Relaxed structures: P21 Te2O5(001) on P21/m ZrS3(001)

3 cells of Te2O5(001) on 4 of ZrS3(001), with [100] along [100]; the film is strained by +3.6% and −4.2% in the plane and −0.6% along its normal. The learned potential PET-MAD placed the film on the substrate, for up to three pairs of terminations. DFT then relaxed up to 6 Å on each side of the interface, with the rest of the substrate held and the rest of the film rigid, and the same atoms of each slab alone.

The interface (90 O, 72 S, 36 Te and 24 Zr atoms), relaxed in r2SCAN+rVV10:
222
Lattice="0 5.1429 0 -14.5468 0 0 0 0 64" pbc="T T F"
S -13.644 1.978 7.218
S -10.007 1.978 7.218
S -6.37 1.978 7.218
S -2.734 1.978 7.218
S -13.637 5.057 7.211
S -10 5.057 7.211
S -6.364 5.057 7.211
S -2.727 5.057 7.211
Zr -11.821 0.947 8.787
Zr -8.184 0.947 8.787
Zr -4.548 0.947 8.787
Zr -0.911 0.947 8.787
S -11.819 3.519 9.699
S -8.183 3.519 9.699
S -4.546 3.519 9.699
S -0.909 3.519 9.699
S -13.639 0.942 10.651
S -10.002 0.942 10.651
S -6.365 0.942 10.651
S -2.728 0.942 10.651
Zr -13.638 3.515 11.562
Zr -10.001 3.515 11.562
Zr -6.364 3.515 11.562
Zr -2.728 3.515 11.562
S -11.819 2.474 13.122
S -8.183 2.474 13.122
S -4.546 2.474 13.122
S -0.909 2.474 13.122
S -11.819 4.537 13.142
S -8.183 4.537 13.142
S -4.546 4.537 13.142
S -0.909 4.537 13.142
S -13.638 1.086 16.162
S -10.001 1.086 16.162
S -6.364 1.086 16.162
S -2.728 1.086 16.162
S -13.638 3.149 16.182
S -10.001 3.149 16.182
S -6.364 3.149 16.182
S -2.728 3.149 16.182
Zr -11.819 2.108 17.742
Zr -8.183 2.108 17.742
Zr -4.546 2.108 17.742
Zr -0.909 2.108 17.742
S -11.819 4.681 18.639
S -8.183 4.681 18.639
S -4.546 4.681 18.639
S -0.909 4.681 18.639
S -13.638 2.108 19.611
S -10.001 2.108 19.611
S -6.364 2.108 19.611
S -2.728 2.108 19.611
Zr -13.638 4.681 20.508
Zr -10.001 4.681 20.508
Zr -6.364 4.681 20.508
Zr -2.728 4.681 20.508
S -11.819 0.56 22.088
S -8.183 0.56 22.088
S -4.546 0.56 22.088
S -0.909 0.56 22.088
S -11.819 3.64 22.068
S -8.183 3.64 22.068
S -4.546 3.64 22.068
S -0.909 3.64 22.068
S -13.638 2.251 25.108
S -10.001 2.251 25.108
S -6.364 2.251 25.108
S -2.728 2.251 25.108
S -13.638 4.315 25.128
S -10.001 4.315 25.128
S -6.364 4.315 25.128
S -2.728 4.315 25.128
Zr -11.819 3.274 26.688
Zr -8.183 3.274 26.688
Zr -4.546 3.274 26.688
Zr -0.909 3.274 26.688
S -11.827 0.699 27.6
S -8.201 0.708 27.584
S -4.54 0.705 27.572
S -0.914 0.707 27.592
S -6.367 3.28 28.547
S -13.64 3.265 28.562
S -10.005 3.268 28.562
S -2.731 3.272 28.557
Zr -6.35 0.72 29.43
Zr -13.664 0.69 29.471
Zr -10.009 0.695 29.457
Zr -2.741 0.702 29.471
S -4.57 1.717 31.044
S -11.811 4.791 31.031
S -8.151 4.767 30.955
S -4.587 4.791 30.968
S -0.932 4.756 30.968
S -11.834 1.72 31.053
S -8.202 1.691 31.083
S -0.917 1.681 31.095
O -3.125 3.466 33.145
O -13.967 3.761 33.602
O -9.538 3.957 33.802
Te -12.452 3.161 34.347
Te -7.94 3.317 34.286
Te -2.152 2.884 34.51
O -3.579 1.908 35.509
O -13.22 1.877 35.603
O -8.41 1.922 35.552
O -2.514 4.458 35.629
O -12.358 4.53 35.702
O -7.525 4.585 35.669
O -5.247 3.614 36.626
O -10.647 1.035 36.723
O -5.816 1.061 36.706
O -0.935 1.057 36.737
O -10.102 3.583 36.676
O -0.338 3.608 36.714
Te -4.285 2.069 37.248
Te -13.963 2.052 37.333
Te -9.14 2.052 37.306
Te -11.534 4.632 37.429
Te -6.681 4.642 37.399
Te -1.835 4.641 37.413
O -3.381 0.522 37.947
O -13.055 0.526 38.035
O -8.209 0.54 37.998
O -7.71 3.123 38.03
O -2.842 3.103 38.019
O -12.537 3.108 38.086
O -10.008 2.212 39.002
O -5.134 2.23 38.972
O -0.315 2.206 39.013
O -10.773 4.785 39.136
O -5.943 4.781 39.12
O -1.108 4.781 39.137
Te -9.721 3.504 40.363
Te -4.872 3.504 40.363
Te -0.023 3.504 40.363
O -11.436 3.215 41.149
O -6.587 3.215 41.149
O -1.738 3.215 41.149
O -13.863 1.808 41.29
O -9.014 1.808 41.29
O -4.165 1.808 41.29
Te -12.145 1.523 42.074
Te -7.296 1.523 42.074
Te -2.447 1.523 42.074
O -13.116 0.155 43.29
O -8.268 0.155 43.29
O -3.418 0.155 43.29
O -12.64 2.72 43.478
O -7.791 2.72 43.478
O -2.942 2.72 43.478
O -10.406 1.592 44.212
O -5.557 1.592 44.212
O -0.708 1.592 44.212
O -10.534 4.157 44.262
O -5.685 4.157 44.262
O -0.837 4.157 44.262
Te -14.044 0.22 44.905
Te -9.195 0.22 44.905
Te -4.346 0.22 44.905
Te -11.621 2.822 45.118
Te -6.773 2.822 45.118
Te -1.924 2.822 45.118
O -12.828 1.449 45.817
O -7.979 1.449 45.817
O -3.13 1.449 45.817
O -12.965 4.024 45.762
O -8.116 4.024 45.762
O -3.267 4.024 45.762
O -10.215 0.322 46.541
O -5.366 0.322 46.541
O -0.517 0.322 46.541
O -10.7 2.889 46.735
O -5.851 2.889 46.735
O -1.002 2.889 46.735
Te -9.721 1.523 47.942
Te -4.872 1.523 47.942
Te -0.023 1.523 47.942
O -11.436 1.234 48.728
O -6.587 1.234 48.728
O -1.738 1.234 48.728
O -13.863 4.97 48.869
O -9.014 4.97 48.869
O -4.165 4.97 48.869
Te -12.145 4.685 49.653
Te -7.296 4.685 49.653
Te -2.447 4.685 49.653
O -13.116 3.318 50.869
O -8.268 3.318 50.869
O -3.418 3.318 50.869
O -12.397 0.788 51.06
O -7.548 0.788 51.06
O -2.7 0.788 51.06
O -10.581 2.463 52.024
O -5.732 2.463 52.024
O -0.883 2.463 52.024
O -10.031 5.025 51.97
O -5.182 5.025 51.97
O -0.333 5.025 51.97
Te -13.875 3.48 52.599
Te -9.027 3.48 52.599
Te -4.178 3.48 52.599
Te -11.474 0.92 52.746
Te -6.625 0.92 52.746
Te -1.776 0.92 52.746
O -13.016 1.912 53.333
O -8.167 1.912 53.333
O -3.318 1.912 53.333
O -12.407 4.501 53.372
O -7.558 4.501 53.372
O -2.709 4.501 53.372
O -9.82 3.62 54.353
O -4.971 3.62 54.353
O -0.122 3.62 54.353
O -10.783 1.112 54.507
O -5.934 1.112 54.507
O -1.085 1.112 54.507
Te -9.697 5.074 55.647
Te -4.848 5.074 55.647
Te 0.001 5.074 55.647
O -10.986 4.467 56.727
O -6.137 4.467 56.727
O -1.288 4.467 56.727

The strained slab of P21 Te2O5(001) alone (90 O and 36 Te atoms), relaxed in r2SCAN+rVV10:
126
Lattice="0 5.1429 0 -14.5468 0 0 0 0 38.4" pbc="T T F"
O -3.717 3.603 7.514
O -13.567 3.651 7.589
O -9.015 3.742 7.713
Te -12.266 3.054 8.639
Te -7.598 3.137 8.601
Te -2.493 3.017 8.655
O -13.321 1.891 9.816
O -8.464 1.892 9.825
O -3.641 1.897 9.795
O -12.371 4.516 9.919
O -7.557 4.542 9.929
O -2.658 4.506 9.906
O -10.138 3.613 10.922
O -5.303 3.619 10.904
O -0.429 3.625 10.925
O -10.712 1.069 10.977
O -5.872 1.073 10.974
O -1.018 1.078 10.977
Te -4.345 2.078 11.536
Te -14.036 2.076 11.552
Te -9.193 2.073 11.561
Te -11.596 4.653 11.667
Te -6.746 4.656 11.667
Te -1.898 4.656 11.661
O -13.13 0.539 12.249
O -3.438 0.54 12.233
O -8.28 0.545 12.257
O -12.6 3.122 12.305
O -7.76 3.129 12.305
O -2.906 3.123 12.289
O -5.21 2.243 13.243
O -10.069 2.235 13.255
O -0.364 2.238 13.251
O -10.849 4.802 13.382
O -6.003 4.804 13.384
O -1.16 4.801 13.382
Te -9.789 3.527 14.618
Te -4.94 3.527 14.618
Te -0.091 3.527 14.618
O -11.505 3.238 15.404
O -6.656 3.238 15.404
O -1.807 3.238 15.404
O -13.931 1.831 15.545
O -9.082 1.831 15.545
O -4.233 1.831 15.545
Te -12.213 1.546 16.329
Te -7.364 1.546 16.329
Te -2.516 1.546 16.329
O -13.185 0.179 17.545
O -8.336 0.179 17.545
O -3.487 0.179 17.545
O -12.709 2.743 17.733
O -7.86 2.743 17.733
O -3.011 2.743 17.733
O -10.475 1.615 18.467
O -5.626 1.615 18.467
O -0.777 1.615 18.467
O -10.603 4.18 18.517
O -5.754 4.18 18.517
O -0.905 4.18 18.517
Te -14.113 0.244 19.16
Te -9.264 0.244 19.16
Te -4.415 0.244 19.16
Te -11.69 2.846 19.373
Te -6.841 2.846 19.373
Te -1.992 2.846 19.373
O -13.034 4.048 20.017
O -8.185 4.048 20.017
O -3.336 4.048 20.017
O -12.897 1.472 20.072
O -8.048 1.472 20.072
O -3.199 1.472 20.072
O -10.283 0.345 20.797
O -5.434 0.345 20.797
O -0.585 0.345 20.797
O -10.769 2.913 20.99
O -5.92 2.913 20.99
O -1.071 2.913 20.99
Te -9.789 1.547 22.197
Te -4.94 1.547 22.197
Te -0.091 1.547 22.197
O -11.505 1.257 22.983
O -6.656 1.257 22.983
O -1.807 1.257 22.983
O -13.931 4.993 23.124
O -9.082 4.993 23.124
O -4.233 4.993 23.124
Te -12.213 4.708 23.908
Te -7.364 4.708 23.908
Te -2.516 4.708 23.908
O -13.185 3.341 25.124
O -8.336 3.341 25.124
O -3.487 3.341 25.124
O -12.466 0.812 25.315
O -7.617 0.812 25.315
O -2.768 0.812 25.315
O -10.1 5.049 26.225
O -5.251 5.049 26.225
O -0.402 5.049 26.225
O -10.649 2.486 26.279
O -5.801 2.486 26.279
O -0.952 2.486 26.279
Te -13.944 3.504 26.854
Te -9.095 3.504 26.854
Te -4.246 3.504 26.854
Te -11.543 0.943 27.001
Te -6.694 0.943 27.001
Te -1.845 0.943 27.001
O -13.084 1.935 27.588
O -8.235 1.935 27.588
O -3.386 1.935 27.588
O -12.476 4.524 27.628
O -7.627 4.524 27.628
O -2.778 4.524 27.628
O -9.889 3.643 28.609
O -5.04 3.643 28.609
O -0.191 3.643 28.609
O -10.852 1.135 28.762
O -6.003 1.135 28.762
O -1.154 1.135 28.762
Te -9.765 5.097 29.902
Te -4.916 5.097 29.902
Te -0.067 5.097 29.902
O -11.054 4.491 30.982
O -6.205 4.491 30.982
O -1.357 4.491 30.982
